Relaxed structures: Ti2IrRh

Films of Ti2IrRh with (001) faces were cut to different thicknesses. Each has the bulk's composition, and bare surfaces. Indices refer to the conventional cell of the ordered crystal (Cmcm). The in-plane lattice was held at the bulk's, and all atoms relaxed.

Ti2IrRh (Cmcm), relaxed in PBEsol:
{"group": "Cmcm", "cell": {"a": 2.988, "b": 18.807, "c": 4.252}, "sites": [["Ir", "4c", 0, 0.3315, 0.25], ["Rh", "4c", 0, 0.4424, 0.75], ["Ti", "4c", 0, 0.0589, 0.75], ["Ti", "4c", 0, 0.1974, 0.25]]}

The (001) surface of Ti2IrRh (Cmcm), 4.3 Å film, relaxed in r2SCAN:
8
Lattice="3.0361 0 0 -1.5181 9.4682 0 0 0 15.1278" pbc="T T F"
Ti 0 1.047 6.472
Ir 1.518 3.332 6.457
Rh 0 8.294 6.704
Ti 1.518 5.923 6.782
Ti 0 3.546 8.345
Rh 1.518 1.174 8.423
Ir 0 6.136 8.671
Ti 1.518 8.422 8.656

The (001) surface of Ti2IrRh (Cmcm), 4.3 Å film, relaxed in PBEsol:
8
Lattice="2.9878 0 0 -1.4939 9.4038 0 0 0 15.1278" pbc="T T F"
Ir 1.494 3.307 6.448
Ti 0 1.034 6.459
Rh 0 8.224 6.714
Ti 1.494 5.87 6.766
Rh 1.494 1.18 8.414
Ti 0 3.534 8.362
Ir 0 6.097 8.679
Ti 1.494 8.37 8.669

The (001) surface of Ti2IrRh (Cmcm), 6.4 Å film, relaxed in r2SCAN:
12
Lattice="3.0361 0 0 -1.5181 9.4682 0 0 0 17.2556" pbc="T T F"
Ti 0 1.127 6.469
Ir 1.518 3.236 6.598
Ti 1.518 5.824 6.591
Rh 0 8.306 6.628
Rh 1.518 1.125 8.628
Ti 0 3.608 8.628
Ir 0 6.18 8.628
Ti 1.518 8.386 8.628
Rh 0 8.306 10.628
Ir 1.518 3.236 10.657
Ti 1.518 5.824 10.665
Ti 0 1.127 10.787

The (001) surface of Ti2IrRh (Cmcm), 6.4 Å film, relaxed in PBEsol:
12
Lattice="2.9878 0 0 -1.4939 9.4038 0 0 0 17.2556" pbc="T T F"
Ti 0 1.108 6.464
Ir 1.494 3.216 6.592
Ti 1.494 5.789 6.586
Rh 0 8.232 6.621
Rh 1.494 1.136 8.628
Ti 0 3.592 8.628
Ir 0 6.144 8.628
Ti 1.494 8.34 8.628
Rh 0 8.232 10.635
Ir 1.494 3.216 10.664
Ti 1.494 5.789 10.669
Ti 0 1.108 10.791

The (001) surface of Ti2IrRh (Cmcm), 8.5 Å film, relaxed in r2SCAN:
16
Lattice="3.0361 0 0 -1.5181 9.4682 0 0 0 19.3833" pbc="T T F"
Ti 0 1.246 6.435
Ir 1.518 3.386 6.587
Ti 1.518 5.925 6.649
Rh 0 8.404 6.614
Rh 1.518 1.174 8.559
Ti 0 3.73 8.58
Ti 1.518 8.458 8.556
Ir 0 6.323 8.684
Ir 1.518 3.145 10.699
Ti 0 1.01 10.827
Ti 1.518 5.739 10.804
Rh 0 8.294 10.824
Ti 0 3.543 12.734
Rh 1.518 1.064 12.77
Ir 0 6.082 12.796
Ti 1.518 8.222 12.948

The (001) surface of Ti2IrRh (Cmcm), 8.5 Å film, relaxed in PBEsol:
16
Lattice="2.9878 0 0 -1.4939 9.4038 0 0 0 19.3833" pbc="T T F"
Ti 0 1.233 6.418
Ir 1.494 3.371 6.568
Ti 1.494 5.9 6.644
Rh 0 8.334 6.619
Rh 1.494 1.195 8.542
Ti 0 3.709 8.579
Ti 1.494 8.418 8.571
Ir 0 6.282 8.698
Ir 1.494 3.122 10.686
Ti 0 0.986 10.812
Ti 1.494 5.695 10.805
Rh 0 8.208 10.842
Ti 0 3.504 12.74
Rh 1.494 1.07 12.765
Ir 0 6.033 12.815
Ti 1.494 8.171 12.965
